Relaxed point defects in InAlO3 (P63/mmc)

Each is one defect in a periodic cell, named by the atoms that it adds and removes. Nearby atoms may have rearranged, and its site needn't be the most stable one. Unless it was free, the lattice is the bulk crystal's, which may come from another functional.

One interstitial Fe atom (Al18FeIn18O54, atomic moments summing to 2.1 μB), loosely relaxed in r2SCAN:
91
Lattice="9.7531 0 0 4.8765 8.4464 0 0 0 11.8731" pbc="T T T"
In 6.502 0.005 0.039
In 3.255 5.632 0.021
In 9.75 5.633 0.014
O 6.5 1.896 1.109
O 4.883 4.684 1.108
O 8.122 4.686 1.107
O 11.376 4.689 1.087
O 9.738 7.51 1.089
O 13.02 7.513 1.087
O 3.397 1.949 1.192
O 9.609 1.948 1.193
O 6.502 7.359 1.191
Fe 1.624 0.941 1.586
O 11.376 8.444 2.95
O 0.005 0.001 3.003
O 3.24 0.002 2.996
Al 6.501 1.878 2.986
O 1.624 2.801 2.978
Al 4.877 4.692 2.985
Al 8.124 4.691 2.984
Al 11.378 4.691 2.959
O 6.5 5.574 3.04
O 9.753 5.631 2.969
O 13.001 5.63 2.963
Al 9.752 7.508 2.96
Al 13.001 7.507 2.961
Al 3.336 1.924 3.064
Al 9.666 1.923 3.065
O 4.924 2.844 3.06
O 8.076 2.843 3.054
Al 6.501 7.409 3.066
O 11.381 4.678 4.837
O 9.753 7.515 4.84
O 12.999 7.511 4.84
O 6.504 1.847 4.866
O 3.251 1.883 4.887
O 9.751 1.886 4.887
O 4.862 4.71 4.865
O 8.14 4.706 4.865
O 6.504 7.493 4.889
In 4.888 2.823 5.936
In 8.119 2.823 5.944
In 9.759 5.633 5.922
In 12.999 5.635 5.933
In 14.618 8.441 5.947
In 11.378 2.829 5.977
In 6.503 5.621 5.964
In 8.139 8.441 5.956
In 11.379 8.441 5.955
O 1.625 0.933 7.016
O 4.88 0.948 7.027
O 8.129 0.944 7.028
O 6.502 3.749 7.034
O 3.265 3.762 7.027
O 9.745 3.767 7.028
O 4.871 6.569 7.027
O 8.138 6.565 7.028
O 11.377 6.563 7.025
Al 1.628 0.94 8.848
Al 4.889 0.942 8.891
Al 8.12 0.941 8.891
O 4.88 2.82 8.901
O 8.129 2.82 8.896
O 11.381 2.839 8.87
Al 3.259 3.767 8.89
Al 6.504 3.757 8.897
Al 9.75 3.767 8.891
O 6.505 5.633 8.884
O 9.761 5.637 8.904
O 13.002 5.637 8.897
Al 4.872 6.563 8.89
Al 8.137 6.562 8.891
Al 11.38 6.571 8.909
O 8.149 8.439 8.883
O 11.381 8.444 8.882
O 14.615 8.44 8.889
O 1.63 0.947 10.668
O 4.909 0.951 10.763
O 8.096 0.952 10.763
O 3.271 3.771 10.764
O 6.505 3.762 10.763
O 9.734 3.767 10.764
O 4.881 6.539 10.763
O 8.124 6.542 10.763
O 11.381 6.578 10.786
In 8.166 8.429 11.748
In 14.594 8.429 11.743
In 11.38 2.86 11.763
In 4.896 2.827 11.851
In 8.109 2.827 11.857
In 6.503 5.611 11.87

One interstitial Fe atom (Al18FeIn18O54, charge +1, atomic moments summing to 3 μB), loosely relaxed in r2SCAN:
91
Lattice="9.7531 0 0 4.8765 8.4464 0 0 0 11.8731" pbc="T T T"
In 4.886 2.82 0.032
In 3.257 5.637 0.029
In 9.747 5.638 0.065
O 6.511 1.86 1.091
O 3.228 1.953 1.097
O 9.752 2.03 1.109
O 4.891 4.695 1.096
O 8.103 4.68 1.095
O 11.39 4.669 1.074
O 13.006 7.535 1.073
O 9.748 7.55 1.077
O 6.551 7.309 1.153
Fe 1.576 0.86 1.569
O 0.056 0.013 2.919
O 4.888 2.808 2.95
O 3.257 5.638 2.935
O 9.749 5.636 2.908
Al 9.748 7.511 2.95
Al 13.016 7.512 2.943
O 3.21 0.013 2.951
Al 3.294 1.928 3.043
Al 6.499 1.868 2.97
Al 9.704 1.951 3.043
O 8.102 2.815 2.988
O 11.383 2.838 3.032
Al 4.87 4.671 2.972
Al 8.132 4.673 2.972
Al 11.381 4.714 2.954
Al 6.515 7.364 3.048
O 11.38 8.439 2.98
O 6.5 5.547 3.056
O 6.49 1.892 4.844
O 4.841 4.664 4.848
O 8.175 4.685 4.849
O 11.371 4.731 4.828
O 9.723 7.502 4.815
O 13.051 7.52 4.808
O 3.277 1.874 4.872
O 9.736 1.863 4.867
O 6.498 7.496 4.866
In 11.38 2.836 5.888
In 6.504 5.606 5.899
In 13.004 5.643 5.927
In 11.382 8.445 5.859
In 4.88 2.814 5.997
In 8.125 2.816 5.957
In 9.759 5.642 5.968
In 4.88 8.443 5.975
In 8.13 8.442 5.953
O 4.893 0.907 7.02
O 8.113 0.924 7.017
O 1.634 0.969 7.026
O 9.776 3.742 7.02
O 3.222 3.761 7.021
O 6.514 3.769 7.023
O 4.894 6.558 7.017
O 8.106 6.57 7.019
O 11.394 6.606 7.004
O 4.878 2.816 8.844
O 9.766 5.65 8.846
O 0.006 0.001 8.899
O 3.253 0.001 8.912
O 6.506 0.003 8.93
Al 1.631 0.948 8.874
Al 4.89 0.943 8.881
Al 8.12 0.946 8.876
O 8.132 2.817 8.872
Al 6.504 3.749 8.889
Al 3.266 3.778 8.877
Al 9.743 3.779 8.874
O 6.506 5.624 8.916
O 13.001 5.648 8.877
Al 4.878 6.556 8.875
Al 8.134 6.559 8.878
Al 11.383 6.581 8.893
O 11.382 2.835 8.965
O 3.322 3.792 10.749
O 9.694 3.814 10.744
O 1.63 0.947 10.765
O 4.886 0.978 10.761
O 8.124 0.967 10.756
O 6.49 3.715 10.756
O 4.872 6.541 10.752
O 8.149 6.534 10.752
O 11.373 6.552 10.786
In 11.378 2.92 11.647
In 8.182 8.401 11.73
In 14.571 8.4 11.726
In 6.501 0.002 11.831
In 6.506 5.583 11.801
In 8.114 2.828 11.861

One interstitial Fe atom (Al18FeIn18O54, charge +3, atomic moments summing to 4.8 μB), loosely relaxed in r2SCAN:
91
Lattice="9.7531 0 0 4.8765 8.4464 0 0 0 11.8731" pbc="T T T"
In 6.502 0.004 0.046
In 4.906 2.833 0
In 8.098 2.837 0.009
In 6.504 5.599 0.002
In 9.752 5.63 0.049
In 3.256 5.63 0.054
O 9.81 1.842 1.034
O 3.196 1.843 1.052
O 6.5 1.888 1.107
O 11.378 4.595 1.067
O 4.891 4.685 1.108
O 8.117 4.69 1.109
O 6.503 7.575 1.051
O 9.676 7.553 1.069
O 13.086 7.558 1.066
Fe 1.62 0.944 1.551
O 8.131 2.812 2.947
Al 11.378 4.69 2.93
O 9.764 5.636 2.915
O 12.991 5.638 2.909
Al 9.752 7.508 2.932
Al 13.007 7.511 2.93
O 11.379 8.432 2.916
O 0.117 0.071 2.969
O 3.134 0.066 2.97
Al 6.502 1.869 2.974
O 1.621 2.669 2.967
O 4.875 2.814 2.955
Al 4.87 4.696 2.974
Al 8.134 4.695 2.975
O 6.502 5.632 2.955
Al 3.34 1.924 3.152
Al 9.663 1.926 3.165
Al 6.504 7.406 3.153
O 6.506 1.88 4.832
O 11.381 4.639 4.778
O 4.876 4.693 4.831
O 8.128 4.688 4.832
O 9.71 7.533 4.78
O 13.051 7.531 4.779
O 3.267 1.886 4.933
O 9.735 1.888 4.941
O 6.502 7.49 4.934
In 9.762 5.636 5.89
In 12.999 5.636 5.894
In 11.38 8.439 5.889
In 4.893 2.825 5.992
In 8.113 2.826 6.007
In 11.381 2.831 5.993
In 6.504 5.614 5.993
In 8.143 8.439 5.992
In 14.618 8.439 5.993
O 4.892 0.919 7.025
O 8.117 0.914 7.028
O 3.24 3.775 7.027
O 6.5 3.758 7.03
O 9.772 3.78 7.027
O 4.856 6.571 7.028
O 8.155 6.57 7.025
O 11.381 6.571 6.968
O 1.628 0.94 7.068
Al 1.631 0.939 8.888
Al 4.924 0.952 8.871
Al 8.084 0.954 8.872
O 4.885 2.82 8.86
O 8.125 2.822 8.851
Al 3.288 3.789 8.872
Al 6.504 3.757 8.906
Al 9.722 3.791 8.872
O 6.507 5.628 8.861
O 9.78 5.648 8.891
O 12.986 5.646 8.889
Al 4.869 6.525 8.872
Al 8.143 6.528 8.872
Al 11.382 6.571 8.886
O 11.381 8.423 8.892
O 11.382 2.834 8.995
O 8.147 8.44 8.988
O 14.62 8.441 8.995
O 1.633 0.938 10.799
O 4.962 1.002 10.753
O 8.042 1.009 10.75
O 3.351 3.8 10.752
O 6.505 3.755 10.767
O 9.653 3.8 10.75
O 4.891 6.463 10.752
O 8.119 6.466 10.753
O 11.384 6.569 10.825
In 11.379 2.955 11.504
In 8.25 8.377 11.52
In 14.511 8.378 11.504
